Relaxed structures: Fm-3m Al(111) on P6/mmm ThNi2(10-11)

12 cells of Al(111) on 4 of ThNi2(10-11), with [10-1] along [11-2-3]; the film is strained by +3.9% and −2.0% in the plane and −0.5% along its normal. The learned potential PET-MAD placed the film on the substrate, for up to three pairs of terminations. DFT then relaxed up to 6 Å on each side of the interface, with the rest of the substrate held and the rest of the film rigid, and the same atoms of each slab alone.

The interface (Al72Ni40Th20), relaxed in r2SCAN+rVV10:
132
Lattice="-2.0329 5.1503 0 -14.2301 -5.1503 0 0 0 38.4" pbc="T T F"
Ni -12.18 -2.704 7.141
Ni -8.114 -2.704 7.141
Ni -6.081 2.446 7.141
Ni -2.015 2.446 7.141
Th -14.206 -4.649 7.171
Th -12.173 0.501 7.171
Th -8.107 0.501 7.171
Th -4.041 0.502 7.171
Ni -14.215 -1.595 7.553
Ni -10.149 -1.595 7.553
Ni -6.084 -1.595 7.553
Ni -4.051 3.555 7.553
Ni -14.2 0.193 9.111
Ni -10.134 0.193 9.111
Ni -6.069 0.193 9.111
Ni -2.003 0.193 9.111
Th -12.183 -2.015 9.771
Th -8.117 -2.015 9.771
Th -6.084 3.135 9.771
Th -2.018 3.135 9.771
Ni -14.2 -4.246 10.11
Ni -12.168 0.904 10.11
Ni -8.102 0.904 10.11
Ni -4.036 0.904 10.11
Ni -14.23 -2.64 11.811
Ni -10.164 -2.64 11.811
Ni -8.132 2.51 11.811
Ni -4.066 2.51 11.811
Th -14.23 0.336 12.239
Th -10.164 0.336 12.239
Th -6.099 0.336 12.239
Th -2.033 0.336 12.239
Ni -12.197 -1.838 12.668
Ni -8.132 -1.838 12.668
Ni -6.099 3.312 12.668
Ni -2.033 3.312 12.668
Ni -16.154 -0.143 14.343
Ni -12.303 -0.209 14.411
Ni -7.337 -0.217 14.539
Ni -4.77 -0.198 14.533
Th -10.153 -2.644 14.717
Th -14.287 -2.483 14.729
Th -8.128 2.454 14.72
Th -4.118 2.574 14.706
Ni -9.8 0.076 14.869
Ni -2.345 0.214 14.891
Ni -12.235 -4.197 15.742
Ni -6.076 1.296 16.181
Ni -10.198 1.698 16.581
Ni -2.094 1.903 16.565
Th -2.184 4.805 17.036
Th -8.129 -0.584 17.12
Th -12.07 -0.502 17.109
Th -4.015 -0.536 17.15
Ni -14.143 -2.589 17.744
Ni -7.899 2.326 17.857
Ni -4.233 2.506 18.01
Ni -10.156 -2.689 18.093
Ni -12.191 -4.021 18.248
Ni -6.021 0.879 18.54
Al -10.082 1.725 18.943
Al -2.069 2.041 18.929
Al -14.541 -1.006 19.538
Al -6.332 -1.274 19.692
Al -3.724 4.377 19.746
Al -12.018 -2.109 19.75
Al -9.592 -1.115 19.816
Al -5.889 2.863 19.845
Al -13.968 -3.903 19.872
Al -12.458 0.722 19.916
Al -4.207 0.695 19.997
Al -7.834 0.938 19.985
Al -1.304 2.607 21.897
Al -7.954 -1.072 22.086
Al -10.934 -0.689 22.128
Al -13.737 -0.367 22.132
Al -6.083 1.014 22.122
Al -4.157 3.01 22.102
Al -9.82 -3.199 22.155
Al -12.715 -2.946 22.193
Al -5.097 -1.563 22.154
Al -0.306 -0.001 22.155
Al -9.093 1.472 22.182
Al -3.074 0.46 22.255
Al -13 -4.48 24.444
Al -8.257 -2.763 24.444
Al -11.136 -2.334 24.444
Al -14.016 -1.905 24.444
Al -3.513 -1.046 24.444
Al -6.393 -0.617 24.444
Al -9.273 -0.188 24.444
Al -12.153 0.241 24.444
Al -1.65 1.1 24.444
Al -4.53 1.529 24.444
Al -7.409 1.958 24.444
Al -2.666 3.675 24.444
Al -11.419 -3.908 26.73
Al -14.299 -3.478 26.73
Al -6.675 -2.191 26.73
Al -9.555 -1.762 26.73
Al -12.435 -1.332 26.73
Al -15.315 -0.903 26.73
Al -1.932 -0.474 26.73
Al -4.812 -0.045 26.73
Al -7.692 0.384 26.73
Al -10.572 0.814 26.73
Al -2.948 2.101 26.73
Al -5.828 2.53 26.73
Al -9.865 -3.359 29.008
Al -12.745 -2.93 29.008
Al -5.121 -1.642 29.008
Al -8.001 -1.213 29.008
Al -10.881 -0.784 29.008
Al -13.761 -0.354 29.008
Al -0.378 0.075 29.008
Al -3.258 0.504 29.008
Al -6.138 0.933 29.008
Al -9.018 1.362 29.008
Al -1.394 2.65 29.008
Al -4.274 3.079 29.008
Al -13.036 -4.511 31.314
Al -8.293 -2.794 31.314
Al -11.173 -2.365 31.314
Al -14.053 -1.936 31.314
Al -3.55 -1.077 31.314
Al -6.429 -0.648 31.314
Al -9.309 -0.219 31.314
Al -12.189 0.21 31.314
Al -1.686 1.068 31.314
Al -4.566 1.498 31.314
Al -7.446 1.927 31.314
Al -2.703 3.644 31.314

The strained slab of Fm-3m Al(111) alone (Al72), relaxed in r2SCAN+rVV10:
72
Lattice="-2.0329 5.1503 0 -14.2301 -5.1503 0 0 0 25.6" pbc="T T F"
Al -11.371 -3.885 7.073
Al -14.251 -3.456 7.073
Al -6.628 -2.168 7.073
Al -9.508 -1.739 7.073
Al -12.388 -1.31 7.073
Al -15.268 -0.881 7.073
Al -1.884 -0.452 7.073
Al -4.764 -0.022 7.073
Al -7.644 0.407 7.073
Al -10.524 0.836 7.073
Al -2.901 2.124 7.073
Al -5.781 2.553 7.073
Al -9.799 -3.32 9.379
Al -12.679 -2.891 9.379
Al -5.055 -1.603 9.379
Al -7.935 -1.174 9.379
Al -10.815 -0.745 9.379
Al -13.695 -0.316 9.379
Al -0.312 0.114 9.379
Al -3.192 0.543 9.379
Al -6.072 0.972 9.379
Al -8.952 1.401 9.379
Al -1.328 2.689 9.379
Al -4.208 3.118 9.379
Al -12.989 -4.489 11.657
Al -8.246 -2.772 11.657
Al -11.126 -2.343 11.657
Al -14.006 -1.914 11.657
Al -3.503 -1.055 11.657
Al -6.383 -0.626 11.657
Al -9.263 -0.197 11.657
Al -12.143 0.232 11.657
Al -1.639 1.091 11.657
Al -4.519 1.52 11.657
Al -7.399 1.949 11.657
Al -2.656 3.666 11.657
Al -11.408 -3.917 13.943
Al -14.288 -3.487 13.943
Al -6.665 -2.2 13.943
Al -9.545 -1.771 13.943
Al -12.425 -1.341 13.943
Al -15.305 -0.912 13.943
Al -1.922 -0.483 13.943
Al -4.802 -0.054 13.943
Al -7.682 0.375 13.943
Al -10.561 0.805 13.943
Al -2.938 2.092 13.943
Al -5.818 2.521 13.943
Al -9.854 -3.368 16.221
Al -12.734 -2.939 16.221
Al -5.111 -1.651 16.221
Al -7.991 -1.222 16.221
Al -10.871 -0.793 16.221
Al -13.751 -0.364 16.221
Al -0.368 0.066 16.221
Al -3.248 0.495 16.221
Al -6.128 0.924 16.221
Al -9.007 1.353 16.221
Al -1.384 2.641 16.221
Al -4.264 3.07 16.221
Al -13.026 -4.52 18.527
Al -8.283 -2.803 18.527
Al -11.162 -2.374 18.527
Al -14.042 -1.945 18.527
Al -3.539 -1.087 18.527
Al -6.419 -0.657 18.527
Al -9.299 -0.228 18.527
Al -12.179 0.201 18.527
Al -1.676 1.059 18.527
Al -4.556 1.488 18.527
Al -7.436 1.918 18.527
Al -2.692 3.634 18.527
